Relaxed surfaces of YbZnGaPt (Pnma)

Miller indices refer to the conventional cell with roughly a = 7.0 Å, b = 4.2 Å, c = 9.9 Å. A slab's termination, or an adsorbate's site, needn't be the most stable one. Unless it was free, the lattice is the bulk crystal's, which may come from another functional.

A (001) slab (4 Ga, 4 Pt, 4 Yb and 4 Zn atoms), relaxed in RPBE:
16
Lattice="4.2791 0 0 0 7.2942 0 0 0 23.8647" pbc="T T F"
Yb 3.209 5.546 7.714
Ga 1.07 0.53 8.226
Zn 1.07 3.251 8.583
Pt 3.209 1.728 8.991
Pt 1.07 5.588 9.694
Zn 3.209 3.977 10.498
Ga 3.209 6.846 10.629
Yb 1.07 1.711 11.244
Yb 1.07 5.358 12.62
Ga 3.209 3.199 13.235
Zn 3.209 0.33 13.367
Pt 1.07 1.941 14.171
Pt 3.209 5.375 14.873
Zn 1.07 6.898 15.282
Ga 1.07 4.177 15.638
Yb 3.209 1.898 16.15

A (001) slab with H added as an adsorbate (8 Ga, 1 H, 8 Pt, 8 Yb and 8 Zn atoms), relaxed in RPBE with the first 18 atoms held:
33
Lattice="4.2791 7.2942 0 -4.2791 7.2942 0 0 0 23.8647" pbc="T T F"
Yb -1.07 5.546 6.464
Yb 3.209 5.546 6.464
Ga -3.209 7.825 6.976
Ga 1.07 7.825 6.976
Zn 1.07 3.251 7.333
Zn 1.07 10.545 7.333
Pt -1.07 9.022 7.741
Pt 3.209 9.022 7.741
Pt -3.209 5.588 8.444
Pt 1.07 5.588 8.444
Zn -1.07 3.977 9.248
Zn -1.07 11.272 9.248
Ga -1.07 6.846 9.379
Ga 3.209 6.846 9.379
Yb -3.209 9.005 9.994
Yb 1.07 9.005 9.994
Yb 1.07 5.358 11.37
Yb 1.07 12.652 11.37
Ga -1.046 3.19 12.023
Ga -1.094 10.484 12.023
Zn -1.067 7.609 12.147
Zn 3.206 7.609 12.147
Pt 1.07 9.2 12.778
Pt 1.07 1.905 12.98
Pt -1.072 5.344 13.614
Pt -1.068 12.638 13.614
Zn -3.209 6.874 14.094
Zn 1.07 6.841 14.174
Ga 1.07 4.101 14.392
Ga 1.07 11.433 14.379
Yb -0.925 9.079 14.936
Yb 3.065 9.079 14.936
H 1.07 7.864 15.649

A (001) slab with H added as an adsorbate (8 Ga, 1 H, 8 Pt, 8 Yb and 8 Zn atoms), relaxed in RPBE with the first 18 atoms held:
33
Lattice="4.2791 7.2942 0 -4.2791 7.2942 0 0 0 23.8647" pbc="T T F"
Yb -1.07 5.546 6.464
Yb 3.209 5.546 6.464
Ga -3.209 7.825 6.976
Ga 1.07 7.825 6.976
Zn 1.07 3.251 7.333
Zn 1.07 10.545 7.333
Pt -1.07 9.022 7.741
Pt 3.209 9.022 7.741
Pt -3.209 5.588 8.444
Pt 1.07 5.588 8.444
Zn -1.07 3.977 9.248
Zn -1.07 11.272 9.248
Ga -1.07 6.846 9.379
Ga 3.209 6.846 9.379
Yb -3.209 9.005 9.994
Yb 1.07 9.005 9.994
Yb 1.07 5.358 11.37
Yb 1.07 12.652 11.37
Ga -1.055 3.201 12.006
Ga -1.085 10.495 12.006
Zn -1.07 7.626 12.155
Zn 3.209 7.626 12.154
Pt 1.07 9.279 12.85
Pt 1.07 1.955 12.977
Pt -1.063 5.373 13.632
Pt -1.077 12.667 13.632
Zn 1.069 6.932 13.997
Zn -3.21 6.942 14.088
Ga 1.07 4.19 14.419
Ga 1.069 11.563 14.438
Yb -1.171 2.012 14.951
Yb -0.969 9.306 14.951
H 1.069 10.443 15.847

A (001) slab with H added as an adsorbate (8 Ga, 1 H, 8 Pt, 8 Yb and 8 Zn atoms), relaxed in RPBE with the first 18 atoms held:
33
Lattice="4.2791 7.2942 0 -4.2791 7.2942 0 0 0 23.8647" pbc="T T F"
Yb -1.07 5.546 6.464
Yb 3.209 5.546 6.464
Ga -3.209 7.825 6.976
Ga 1.07 7.825 6.976
Zn 1.07 3.251 7.333
Zn 1.07 10.545 7.333
Pt -1.07 9.022 7.741
Pt 3.209 9.022 7.741
Pt -3.209 5.588 8.444
Pt 1.07 5.588 8.444
Zn -1.07 3.977 9.248
Zn -1.07 11.272 9.248
Ga -1.07 6.846 9.379
Ga 3.209 6.846 9.379
Yb -3.209 9.005 9.994
Yb 1.07 9.005 9.994
Yb 1.07 5.358 11.37
Yb 1.07 12.652 11.37
Ga -1.07 3.157 11.999
Zn -1.07 7.627 12.115
Zn 3.209 7.595 12.088
Ga -1.07 10.599 12.085
Pt 1.088 1.883 12.935
Pt 1.051 9.177 12.935
Pt -1.07 5.313 13.602
Pt -1.07 12.737 13.846
Zn -3.116 6.854 14.069
Zn 0.977 6.854 14.069
Ga 1.035 4.095 14.366
Ga 1.105 11.389 14.366
Yb 3.209 8.957 14.903
Yb -1.07 9.194 14.947
H 3.209 6.387 15.249
